Relaxed structures from a DFT study of these cases:
- Al vacancy in Os2Al3 (I4/mmm)
- interstitial Os in Os2Al3 (I4/mmm)
- Os on Al's site in Os2Al3 (I4/mmm)
- interstitial Al in Os2Al3 (I4/mmm)
- Os vacancy in Os2Al3 (I4/mmm)
- Al on Os's site in Os2Al3 (I4/mmm)

They can include metastable forms and reference structures, such as a clean host or a free molecule. Learned potentials proposed many of the starting structures, and made any amorphous part.

A periodic cell (Al148Os98), relaxed in r2SCAN:
246
Lattice="0 0 -14.1799 10.8683 -10.8683 7.09 -10.8683 -10.8683 -7.09" pbc="T T T"
Os -9.264 -12.449 -19.723
Os -9.264 -9.288 -19.723
Al -7.728 -13.994 -18.474
Al -10.809 -10.868 -18.463
Al -7.73 -10.868 -18.477
Al -7.728 -7.742 -18.474
Al -9.282 -12.427 -16.942
Al -6.191 -12.423 -16.949
Al -9.282 -9.309 -16.942
Al -6.191 -9.313 -16.949
Al -6.198 -6.196 -16.948
Os -7.744 -13.98 -15.687
Os -4.648 -13.982 -15.692
Os -10.846 -10.868 -15.695
Os -7.739 -10.868 -15.685
Os -4.645 -10.868 -15.686
Os -7.744 -7.756 -15.687
Os -4.648 -7.755 -15.692
Al -6.198 -15.534 -14.18
Al -3.101 -15.536 -14.18
Al -0.004 -15.534 -14.18
Al -9.299 -12.421 -14.18
Al -6.193 -12.427 -14.18
Al -3.101 -12.43 -14.18
Al -0.009 -12.427 -14.18
Al -9.299 -9.316 -14.18
Al -6.193 -9.31 -14.18
Al -3.101 -9.306 -14.18
Al -0.009 -9.31 -14.18
Al -6.198 -6.203 -14.18
Al -3.101 -6.2 -14.18
Al -0.004 -6.203 -14.18
Os -1.544 -17.097 -12.667
Os 1.569 -17.081 -12.672
Os -7.744 -13.98 -12.673
Os -4.648 -13.982 -12.668
Os -1.554 -13.981 -12.668
Os 1.541 -13.98 -12.673
Os -10.846 -10.868 -12.665
Os -7.739 -10.868 -12.675
Os -4.645 -10.868 -12.674
Os -1.557 -10.868 -12.674
Os 1.537 -10.868 -12.675
Os -7.744 -7.756 -12.673
Os -4.648 -7.755 -12.668
Os -1.554 -7.755 -12.668
Os 1.541 -7.756 -12.673
Os 1.569 -4.655 -12.672
Os -1.544 -4.64 -12.667
Os -1.485 -20.109 -12.574
Os -1.485 -1.628 -12.574
Al -3.101 -18.605 -11.361
Al 0.058 -18.591 -11.358
Al -3.101 -15.54 -11.41
Al -0.004 -15.54 -11.412
Al 3.098 -15.538 -11.421
Al -9.282 -12.427 -11.417
Al -6.191 -12.423 -11.41
Al -3.101 -12.423 -11.405
Al -0.011 -12.423 -11.41
Al 3.08 -12.427 -11.417
Al -9.282 -9.309 -11.417
Al -6.191 -9.313 -11.41
Al -3.101 -9.313 -11.405
Al -0.011 -9.313 -11.41
Al 3.08 -9.309 -11.417
Al -6.198 -6.196 -11.412
Al -3.101 -6.196 -11.41
Al -0.004 -6.196 -11.412
Al 3.098 -6.199 -11.421
Al -3.101 -3.132 -11.361
Al 0.058 -3.145 -11.358
Al -1.536 -20.182 -9.861
Al -4.655 -17.077 -9.851
Al -1.547 -17.077 -9.851
Al -7.728 -13.994 -9.886
Al -4.647 -13.98 -9.872
Al -1.556 -13.98 -9.872
Al 1.525 -13.994 -9.886
Al 4.608 -14.014 -9.912
Al -10.809 -10.868 -9.897
Al -7.73 -10.868 -9.883
Al -4.646 -10.868 -9.869
Al -1.556 -10.868 -9.869
Al 1.527 -10.868 -9.883
Al 4.607 -10.868 -9.897
Al -4.647 -7.756 -9.872
Al -1.556 -7.756 -9.872
Al -7.728 -7.742 -9.886
Al 1.525 -7.742 -9.886
Al 4.608 -7.723 -9.912
Al -4.655 -4.659 -9.851
Al -1.547 -4.659 -9.851
Al 4.67 -4.672 -9.858
Al -1.536 -1.555 -9.861
Al 1.569 -17.067 -9.848
Al 1.569 -4.669 -9.848
Os 6.151 -12.496 -8.696
Os 6.151 -9.24 -8.696
Os -3.101 -18.632 -8.598
Os 0.016 -18.628 -8.597
Os -6.198 -15.528 -8.598
Os -3.101 -15.527 -8.599
Os -0.004 -15.528 -8.598
Os 3.097 -15.524 -8.598
Os 6.21 -15.508 -8.603
Os -9.264 -12.449 -8.637
Os -6.192 -12.425 -8.609
Os -3.101 -12.422 -8.605
Os -0.01 -12.425 -8.609
Os 3.062 -12.449 -8.637
Os -9.264 -9.288 -8.637
Os -6.192 -9.312 -8.609
Os -3.101 -9.314 -8.605
Os -0.01 -9.312 -8.609
Os 3.062 -9.288 -8.637
Os -6.198 -6.209 -8.598
Os -3.101 -6.209 -8.599
Os -0.004 -6.209 -8.598
Os 3.097 -6.213 -8.598
Os 6.21 -6.228 -8.603
Os -3.101 -3.105 -8.598
Os 0.016 -3.109 -8.597
Al -4.652 -17.083 -7.09
Al -1.551 -17.083 -7.09
Al 1.557 -17.08 -7.09
Al -7.735 -13.975 -7.09
Al -4.647 -13.971 -7.09
Al -1.555 -13.971 -7.09
Al 1.533 -13.975 -7.09
Al 4.619 -13.976 -7.09
Al 7.767 -13.949 -7.09
Al -10.462 -10.868 -7.09
Al -7.703 -10.868 -7.09
Al -4.647 -10.868 -7.09
Al -1.556 -10.868 -7.09
Al 1.5 -10.868 -7.09
Al 4.256 -10.868 -7.09
Al 6.637 -10.868 -7.09
Al 8.892 -10.868 -7.09
Al -7.735 -7.761 -7.09
Al -4.647 -7.766 -7.09
Al -1.555 -7.766 -7.09
Al 1.533 -7.761 -7.09
Al 4.619 -7.761 -7.09
Al 7.767 -7.787 -7.09
Al -4.652 -4.654 -7.09
Al -1.551 -4.654 -7.09
Al 1.557 -4.657 -7.09
Al -1.545 -1.544 -7.09
Os -3.101 -18.632 -5.582
Os 0.016 -18.628 -5.583
Os -6.198 -15.528 -5.582
Os -3.101 -15.527 -5.58
Os -0.004 -15.528 -5.582
Os 3.097 -15.524 -5.582
Os 6.21 -15.508 -5.577
Os -6.192 -12.425 -5.571
Os -3.101 -12.422 -5.575
Os -0.01 -12.425 -5.571
Os -6.192 -9.312 -5.571
Os -3.101 -9.314 -5.575
Os -0.01 -9.312 -5.571
Os -6.198 -6.209 -5.582
Os -3.101 -6.209 -5.58
Os -0.004 -6.209 -5.582
Os 3.097 -6.213 -5.582
Os 6.21 -6.228 -5.577
Os -3.101 -3.105 -5.582
Os 0.016 -3.109 -5.583
Os 6.151 -12.496 -5.484
Os 3.062 -12.449 -5.543
Os 3.062 -9.288 -5.543
Os 6.151 -9.24 -5.484
Al -1.536 -20.182 -4.318
Al -4.655 -17.077 -4.329
Al -1.547 -17.077 -4.329
Al 1.569 -17.067 -4.331
Al -4.647 -13.98 -4.308
Al -1.556 -13.98 -4.308
Al 1.525 -13.994 -4.294
Al 4.608 -14.014 -4.267
Al -4.646 -10.868 -4.311
Al -1.556 -10.868 -4.311
Al 1.527 -10.868 -4.297
Al 4.607 -10.868 -4.283
Al 7.768 -10.868 -4.327
Al -4.647 -7.756 -4.308
Al -1.556 -7.756 -4.308
Al 1.525 -7.742 -4.294
Al 4.608 -7.723 -4.267
Al -4.655 -4.659 -4.329
Al -1.547 -4.659 -4.329
Al 1.569 -4.669 -4.331
Al 4.67 -4.672 -4.322
Al -1.536 -1.555 -4.318
Al -3.101 -18.605 -2.819
Al 0.058 -18.591 -2.822
Al -3.101 -15.54 -2.77
Al -0.004 -15.54 -2.768
Al 3.098 -15.538 -2.759
Al -3.101 -12.423 -2.774
Al -0.012 -12.423 -2.77
Al 3.08 -12.427 -2.763
Al 6.202 -12.423 -2.771
Al -3.101 -9.313 -2.774
Al -0.011 -9.313 -2.77
Al 3.08 -9.309 -2.763
Al 6.202 -9.313 -2.771
Al -3.101 -6.196 -2.77
Al -0.004 -6.196 -2.768
Al 3.098 -6.199 -2.759
Al -3.101 -3.132 -2.819
Al 0.058 -3.145 -2.822
Os -1.485 -20.109 -1.606
Os -1.485 -1.628 -1.606
Os -1.544 -17.097 -1.513
Os 1.569 -17.081 -1.508
Os -1.554 -13.981 -1.512
Os 1.541 -13.98 -1.507
Os 4.65 -13.977 -1.507
Os -1.557 -10.868 -1.506
Os 1.537 -10.868 -1.505
Os 4.644 -10.868 -1.515
Os 7.767 -10.868 -1.522
Os -1.554 -7.755 -1.512
Os 1.541 -7.756 -1.507
Os 4.65 -7.759 -1.507
Os 1.569 -4.655 -1.508
Os -1.544 -4.64 -1.513
Al 0.047 -18.629 0
Al 3.109 -15.525 0
Al 3.097 -12.421 0
Al 6.211 -12.412 0
Al 3.097 -9.316 0
Al 6.211 -9.325 0
Al 9.324 -9.325 0
Al 3.109 -6.212 0
Al 0.047 -3.107 0
Os 4.65 -13.977 1.507
Os 4.644 -10.868 1.515
Os 7.767 -10.868 1.522
Os 4.65 -7.759 1.507
Al 6.202 -12.423 2.771
Al 6.202 -9.313 2.771
Al 7.768 -10.868 4.327

A periodic cell (Al147Os99), relaxed in r2SCAN:
246
Lattice="0 0 -14.1799 10.8683 -10.8683 7.09 -10.8683 -10.8683 -7.09" pbc="T T T"
Os -9.309 -12.421 -19.749
Al -7.733 -13.992 -18.508
Al -7.733 -10.85 -18.508
Al -6.148 -15.576 -17.018
Al -9.289 -12.421 -17.01
Al -6.14 -12.421 -17.019
Al -6.148 -9.266 -17.018
Al -6.21 -6.212 -16.955
Os -7.656 -14.059 -15.82
Os -7.656 -10.782 -15.82
Os -4.67 -17.06 -15.663
Os -4.634 -13.988 -15.711
Os -10.849 -10.861 -15.666
Os -4.634 -10.854 -15.711
Os -7.75 -7.76 -15.711
Os -4.67 -7.782 -15.663
Al -8.593 -12.421 -14.47
Al -3.117 -18.616 -14.154
Al -0.001 -18.624 -14.167
Al -6.2 -15.529 -14.18
Al -3.094 -15.518 -14.175
Al 0 -15.514 -14.172
Al -6.054 -12.421 -14.199
Al -3.098 -12.421 -14.183
Al -9.221 -9.292 -14.22
Al -6.2 -9.312 -14.18
Al -3.094 -9.324 -14.175
Al 0 -9.328 -14.172
Al -3.117 -6.225 -14.154
Al -0.001 -6.218 -14.167
Al -0.004 -3.104 -14.181
Os 1.553 -20.181 -12.674
Os -1.552 -17.078 -12.66
Os 1.547 -17.074 -12.663
Os -4.656 -13.982 -12.657
Os -1.555 -13.97 -12.662
Os 1.552 -13.971 -12.663
Os -7.761 -10.862 -12.662
Os -4.656 -10.86 -12.657
Os -1.555 -10.871 -12.662
Os 1.552 -10.871 -12.663
Os -4.663 -7.769 -12.665
Os -1.552 -7.764 -12.66
Os 1.547 -7.768 -12.663
Os -1.557 -4.657 -12.662
Os 1.553 -4.661 -12.674
Os -1.55 -1.553 -12.658
Al 0.001 -21.73 -11.413
Al -0.002 -18.632 -11.41
Al 3.103 -18.624 -11.413
Al -3.098 -15.531 -11.396
Al -0.001 -15.522 -11.4
Al 3.1 -15.526 -11.399
Al -6.196 -12.421 -11.394
Al -3.106 -12.421 -11.399
Al 0 -12.421 -11.403
Al 3.104 -12.421 -11.402
Al -6.211 -9.302 -11.399
Al -3.098 -9.311 -11.396
Al -0.001 -9.32 -11.4
Al 3.1 -9.316 -11.399
Al -3.111 -6.216 -11.4
Al -0.002 -6.21 -11.41
Al 3.103 -6.218 -11.413
Al 0.001 -3.112 -11.413
Al -9.229 -12.421 -11.267
Al -9.18 -9.23 -11.314
Al 1.547 -20.175 -9.894
Al -1.547 -17.082 -9.868
Al 1.548 -17.082 -9.867
Al -4.655 -13.981 -9.87
Al -1.551 -13.97 -9.869
Al 1.551 -13.969 -9.868
Al 4.651 -13.973 -9.863
Al -4.655 -10.861 -9.87
Al -1.551 -10.872 -9.869
Al 1.551 -10.872 -9.868
Al 4.651 -10.869 -9.863
Al -4.667 -7.769 -9.875
Al -1.547 -7.76 -9.868
Al 1.548 -7.76 -9.867
Al 4.658 -7.761 -9.865
Al -1.561 -4.66 -9.883
Al 1.547 -4.667 -9.894
Al -1.554 -1.553 -9.877
Al -7.731 -13.988 -9.831
Al -7.731 -10.853 -9.831
Os -0.001 -18.648 -8.595
Os -3.103 -15.526 -8.612
Os -0.002 -15.527 -8.604
Os 3.099 -15.524 -8.608
Os 6.195 -15.527 -8.586
Os -6.201 -12.421 -8.605
Os -3.107 -12.421 -8.612
Os 0 -12.421 -8.599
Os 3.102 -12.421 -8.601
Os 6.193 -12.421 -8.589
Os -6.205 -9.311 -8.594
Os -3.103 -9.316 -8.612
Os -0.002 -9.315 -8.604
Os 3.099 -9.318 -8.608
Os 6.195 -9.315 -8.586
Os -3.124 -6.22 -8.622
Os -0.001 -6.194 -8.595
Os 3.118 -6.213 -8.621
Os 0.019 -3.112 -8.576
Al -4.662 -17.066 -7.106
Al -1.555 -17.069 -7.099
Al 1.556 -17.063 -7.099
Al 4.654 -17.065 -7.095
Al -7.768 -13.959 -7.089
Al -4.644 -13.974 -7.099
Al -1.552 -13.972 -7.098
Al 1.554 -13.974 -7.092
Al 4.645 -13.976 -7.086
Al 7.761 -13.961 -7.082
Al -7.768 -10.883 -7.089
Al -4.644 -10.868 -7.099
Al -1.552 -10.87 -7.098
Al 1.554 -10.868 -7.092
Al 4.645 -10.865 -7.086
Al 7.761 -10.881 -7.082
Al 10.865 -10.869 -7.091
Al -4.662 -7.776 -7.106
Al -1.555 -7.773 -7.099
Al 1.556 -7.779 -7.099
Al 4.654 -7.776 -7.095
Al -1.691 -4.723 -7.14
Al 1.647 -4.682 -7.13
Os 0.326 -1.553 -6.305
Os -0.005 -18.617 -5.583
Os 3.114 -18.605 -5.591
Os -3.089 -15.524 -5.587
Os 0 -15.519 -5.576
Os 3.1 -15.524 -5.576
Os 6.206 -15.526 -5.577
Os -6.19 -12.421 -5.592
Os -3.088 -12.421 -5.592
Os 0.005 -12.421 -5.585
Os 3.1 -12.421 -5.581
Os 6.201 -12.421 -5.578
Os -6.201 -9.307 -5.598
Os -3.089 -9.318 -5.587
Os 0 -9.323 -5.576
Os 3.1 -9.318 -5.576
Os 6.206 -9.316 -5.577
Os 9.311 -9.316 -5.572
Os -3.146 -6.253 -5.595
Os -0.005 -6.225 -5.583
Os 3.114 -6.237 -5.591
Os 6.205 -6.204 -5.575
Os 3.107 -3.111 -5.572
Os -3.115 -3.147 -5.535
Os -0.14 -21.24 -5.416
Os -0.14 -3.602 -5.416
Al -4.662 -17.071 -4.343
Al -1.553 -17.073 -4.312
Al 1.552 -17.068 -4.308
Al 4.661 -17.07 -4.322
Al -4.631 -13.98 -4.341
Al -1.545 -13.966 -4.315
Al 1.551 -13.968 -4.311
Al 4.648 -13.973 -4.319
Al 7.751 -13.973 -4.313
Al -4.631 -10.862 -4.341
Al -1.545 -10.875 -4.315
Al 1.551 -10.874 -4.311
Al 4.648 -10.869 -4.319
Al 7.751 -10.869 -4.313
Al -4.662 -7.771 -4.343
Al -1.553 -7.769 -4.312
Al 1.552 -7.774 -4.308
Al 4.661 -7.771 -4.322
Al 7.757 -7.758 -4.31
Al -4.676 -4.675 -4.291
Al 4.658 -4.672 -4.309
Al -1.547 -1.553 -4.318
Al -1.777 -4.824 -4.151
Al 1.688 -4.743 -4.224
Al -0.041 -21.644 -2.767
Al -3.093 -15.53 -2.778
Al 0.001 -15.514 -2.774
Al 3.104 -15.521 -2.772
Al 6.188 -15.536 -2.799
Al -3.095 -12.421 -2.783
Al 0.004 -12.421 -2.772
Al 3.104 -12.421 -2.774
Al 6.185 -12.421 -2.796
Al -3.093 -9.312 -2.778
Al 0.001 -9.328 -2.774
Al 3.104 -9.321 -2.772
Al 6.188 -9.306 -2.799
Al 9.308 -9.313 -2.793
Al 6.201 -6.205 -2.785
Al -0.041 -3.198 -2.767
Al -3.177 -18.553 -2.7
Al 0.002 -18.621 -2.747
Al 3.137 -18.587 -2.736
Al -3.177 -6.289 -2.7
Al 3.137 -6.255 -2.736
Al 0.002 -6.221 -2.747
Os 1.527 -1.553 -1.563
Os 1.563 -20.165 -1.502
Os -1.547 -17.065 -1.499
Os 1.548 -17.067 -1.505
Os 4.663 -17.069 -1.503
Os -1.547 -13.97 -1.512
Os 1.555 -13.97 -1.509
Os 4.655 -13.974 -1.513
Os 7.732 -13.994 -1.547
Os -1.547 -10.872 -1.512
Os 1.555 -10.872 -1.509
Os 4.655 -10.868 -1.513
Os 7.732 -10.848 -1.547
Os -1.547 -7.777 -1.499
Os 1.548 -7.775 -1.505
Os 4.663 -7.773 -1.503
Os 7.745 -7.753 -1.532
Os -1.593 -4.692 -1.49
Os 1.563 -4.676 -1.502
Os 4.664 -4.663 -1.504
Os -1.542 -1.553 -1.531
Al 8.972 -12.421 -0.082
Al 9.177 -9.25 -0.05
Al 3.104 -18.616 0.009
Al 3.099 -15.52 0.004
Al 6.2 -15.523 0.001
Al 0.001 -12.421 0.002
Al 3.104 -12.421 0.003
Al 6.183 -12.421 0.004
Al 3.099 -9.322 0.004
Al 6.2 -9.319 0.001
Al 3.104 -6.226 0.009
Os 4.652 -17.073 1.51
Os 4.658 -13.976 1.517
Os 4.658 -10.866 1.517
Os 4.652 -7.769 1.51
Os 7.722 -7.721 1.495
Os 4.667 -4.666 1.492
Os 7.754 -10.826 1.555
Al 6.196 -12.421 2.78
Al 6.192 -9.298 2.799
Al 9.092 -9.15 2.939
Al 7.735 -13.952 4.337
Al 7.735 -10.889 4.337
Os 9.276 -9.282 5.6

A periodic cell (Al147Os99), relaxed in r2SCAN:
246
Lattice="0 0 -14.1799 10.8683 -10.8683 7.09 -10.8683 -10.8683 -7.09" pbc="T T T"
Al -7.769 -10.871 -18.471
Al -6.204 -12.421 -16.982
Al -6.207 -9.312 -16.975
Os -4.656 -17.075 -15.704
Os -7.758 -13.975 -15.724
Os -4.642 -13.974 -15.717
Os -7.758 -10.866 -15.724
Os -4.642 -10.868 -15.717
Os -4.656 -7.767 -15.704
Os -4.67 -4.673 -15.684
Al -0.076 -21.631 -14.156
Al 0.005 -18.606 -14.152
Al -6.141 -15.583 -14.228
Al -3.105 -15.521 -14.18
Al 0 -15.521 -14.178
Al -6.145 -12.421 -14.241
Al -3.104 -12.421 -14.185
Al -6.141 -9.259 -14.228
Al -3.105 -9.321 -14.18
Al 0 -9.321 -14.178
Al -6.21 -6.208 -14.178
Al 0.005 -6.236 -14.152
Al -0.076 -3.211 -14.156
Al -3.152 -6.258 -14.14
Os -7.645 -14.084 -12.828
Os -7.645 -10.758 -12.828
Os -1.556 -17.067 -12.656
Os 1.551 -17.071 -12.666
Os -4.652 -13.979 -12.674
Os -1.55 -13.971 -12.672
Os 1.556 -13.971 -12.665
Os -4.652 -10.863 -12.674
Os -1.55 -10.871 -12.672
Os 1.556 -10.871 -12.665
Os -7.752 -7.75 -12.678
Os -4.655 -7.76 -12.654
Os -1.556 -7.775 -12.656
Os 1.551 -7.771 -12.666
Os -1.547 -1.553 -12.674
Os 1.491 -1.553 -12.651
Os -1.565 -20.166 -12.642
Os 1.546 -20.173 -12.644
Os -10.838 -10.883 -12.613
Os -1.565 -4.676 -12.642
Os 1.546 -4.669 -12.644
Al -8.941 -12.421 -11.861
Al -6.202 -12.421 -11.452
Al -0.005 -18.617 -11.383
Al 3.097 -18.616 -11.388
Al -3.106 -15.515 -11.399
Al 0 -15.517 -11.401
Al 3.107 -15.52 -11.404
Al -3.1 -12.421 -11.413
Al 0.002 -12.421 -11.405
Al 3.108 -12.421 -11.4
Al -9.244 -9.303 -11.44
Al -6.193 -9.299 -11.385
Al -3.106 -9.326 -11.399
Al 0 -9.325 -11.401
Al 3.107 -9.321 -11.404
Al -3.108 -6.213 -11.387
Al -0.005 -6.225 -11.383
Al 3.097 -6.226 -11.388
Al -3.104 -3.104 -11.389
Al -0.031 -3.133 -11.37
Al 3.099 -3.102 -11.381
Al 1.551 -20.176 -9.872
Al -1.561 -17.067 -9.865
Al 1.553 -17.064 -9.863
Al 4.65 -17.074 -9.867
Al -4.662 -13.957 -9.873
Al -1.553 -13.967 -9.866
Al 1.555 -13.969 -9.866
Al 4.658 -13.977 -9.863
Al -4.662 -10.885 -9.873
Al -1.553 -10.875 -9.866
Al 1.555 -10.873 -9.866
Al 4.658 -10.865 -9.863
Al -1.561 -7.775 -9.865
Al 1.553 -7.778 -9.863
Al 4.65 -7.768 -9.867
Al -4.642 -7.744 -9.874
Al -4.659 -4.658 -9.862
Al -1.566 -4.667 -9.86
Al 1.551 -4.665 -9.872
Al 4.661 -4.661 -9.885
Al 1.529 -1.553 -9.886
Al -7.799 -13.928 -9.848
Al -7.799 -10.914 -9.848
Os -0.007 -21.724 -8.586
Os -0.002 -18.619 -8.607
Os 3.106 -18.623 -8.608
Os -3.113 -15.518 -8.61
Os -0.002 -15.519 -8.605
Os 3.105 -15.52 -8.598
Os -6.22 -12.421 -8.594
Os -3.109 -12.421 -8.602
Os 0 -12.421 -8.603
Os 3.109 -12.421 -8.601
Os 6.207 -12.421 -8.6
Os -9.301 -9.311 -8.581
Os -6.2 -9.299 -8.639
Os -3.113 -9.324 -8.61
Os -0.002 -9.323 -8.605
Os 3.105 -9.322 -8.598
Os 6.198 -9.301 -8.594
Os -3.106 -6.214 -8.595
Os -0.002 -6.223 -8.607
Os 3.106 -6.219 -8.608
Os -0.007 -3.117 -8.586
Os -9.01 -12.421 -8.028
Al 1.546 -1.553 -7.226
Al 1.529 -20.164 -7.117
Al -1.546 -17.063 -7.1
Al 1.553 -17.07 -7.094
Al -4.659 -13.979 -7.092
Al -1.55 -13.973 -7.092
Al 1.551 -13.969 -7.09
Al 4.659 -13.97 -7.085
Al 7.731 -13.975 -7.059
Al -4.659 -10.862 -7.092
Al -1.55 -10.869 -7.092
Al 1.551 -10.872 -7.09
Al 4.659 -10.871 -7.085
Al 7.731 -10.866 -7.059
Al -4.677 -7.78 -7.106
Al -1.546 -7.779 -7.1
Al 1.553 -7.772 -7.094
Al 4.658 -7.765 -7.088
Al 7.716 -7.715 -7.05
Al -1.544 -4.651 -7.111
Al 1.529 -4.677 -7.117
Al -1.543 -1.553 -7.081
Al -7.595 -10.66 -7.025
Os 0.005 -18.628 -5.583
Os -3.108 -15.525 -5.58
Os 0.002 -15.526 -5.578
Os 3.105 -15.52 -5.579
Os 6.204 -15.525 -5.564
Os -6.217 -12.421 -5.582
Os -3.102 -12.421 -5.584
Os 0.002 -12.421 -5.577
Os 3.106 -12.421 -5.576
Os 6.204 -12.421 -5.56
Os -3.108 -9.317 -5.58
Os 0.002 -9.315 -5.578
Os 3.105 -9.321 -5.579
Os 6.204 -9.317 -5.564
Os -6.214 -6.213 -5.575
Os -3.139 -6.242 -5.625
Os 0.005 -6.213 -5.583
Os 3.116 -6.223 -5.588
Os 6.213 -6.213 -5.564
Os -6.184 -9.285 -5.535
Os 0.03 -3.091 -5.523
Al -1.665 -4.756 -4.439
Al 1.624 -4.67 -4.35
Al -1.559 -17.073 -4.329
Al 1.559 -17.07 -4.321
Al 4.654 -17.071 -4.31
Al -4.648 -13.964 -4.311
Al -1.548 -13.973 -4.322
Al 1.553 -13.973 -4.314
Al 4.651 -13.974 -4.304
Al -4.648 -10.878 -4.311
Al -1.548 -10.869 -4.322
Al 1.553 -10.869 -4.314
Al 4.651 -10.868 -4.304
Al 7.764 -10.869 -4.299
Al 10.837 -10.841 -4.28
Al -4.648 -7.754 -4.301
Al -1.559 -7.769 -4.329
Al 1.559 -7.772 -4.321
Al 4.654 -7.77 -4.31
Al 7.761 -7.76 -4.297
Al -4.666 -4.667 -4.323
Al 4.675 -4.675 -4.295
Os 0.632 -1.553 -2.946
Al -0.23 -21.23 -2.835
Al -3.131 -18.602 -2.769
Al -0.007 -18.59 -2.773
Al 3.103 -18.614 -2.778
Al -3.093 -15.522 -2.785
Al -0.001 -15.525 -2.777
Al 3.102 -15.523 -2.773
Al -3.086 -12.421 -2.784
Al 0.002 -12.421 -2.777
Al 3.1 -12.421 -2.774
Al 6.211 -12.421 -2.773
Al 9.312 -12.421 -2.758
Al -3.093 -9.32 -2.785
Al -0.001 -9.317 -2.777
Al 3.102 -9.319 -2.773
Al 6.21 -9.316 -2.772
Al 9.302 -9.306 -2.77
Al -0.007 -6.252 -2.773
Al -3.131 -6.239 -2.769
Al 3.103 -6.228 -2.778
Al 6.226 -6.229 -2.784
Al -0.23 -3.612 -2.835
Al -3.128 -3.146 -2.749
Os -1.559 -17.068 -1.509
Os 1.553 -17.079 -1.508
Os 4.652 -17.078 -1.514
Os -1.548 -13.971 -1.512
Os 1.552 -13.976 -1.513
Os 4.655 -13.972 -1.514
Os 7.756 -13.975 -1.496
Os -1.548 -10.87 -1.512
Os 1.552 -10.866 -1.513
Os 4.655 -10.869 -1.514
Os 7.756 -10.867 -1.496
Os -1.559 -7.774 -1.509
Os 1.553 -7.763 -1.508
Os 4.652 -7.764 -1.514
Os 7.762 -7.76 -1.505
Os 1.568 -4.663 -1.491
Os 4.668 -4.674 -1.549
Os -1.647 -4.752 -1.402
Al 3.111 -18.621 0.012
Al 3.109 -15.517 0.004
Al 6.192 -15.523 -0.006
Al 0.007 -12.421 0
Al 3.105 -12.421 0.001
Al 6.198 -12.421 -0.001
Al 3.109 -9.324 0.004
Al 6.192 -9.319 -0.006
Al 9.324 -9.322 -0.021
Al 3.111 -6.221 0.012
Al 6.191 -6.194 -0.016
Al 3.273 -3.314 0.065
Os 4.664 -13.97 1.52
Os 7.76 -13.962 1.513
Os 4.664 -10.872 1.52
Os 7.76 -10.879 1.513
Os 4.654 -7.76 1.515
Os 7.729 -7.731 1.465
Os 4.684 -4.688 1.555
Al 9.203 -9.217 2.651
Al 6.21 -12.421 2.797
Al 9.283 -12.421 2.804
Al 6.202 -9.307 2.767
Al 6.221 -6.22 2.789
Al 7.74 -10.827 4.341
Os 9.254 -12.421 5.63
Os 9.221 -9.222 5.688
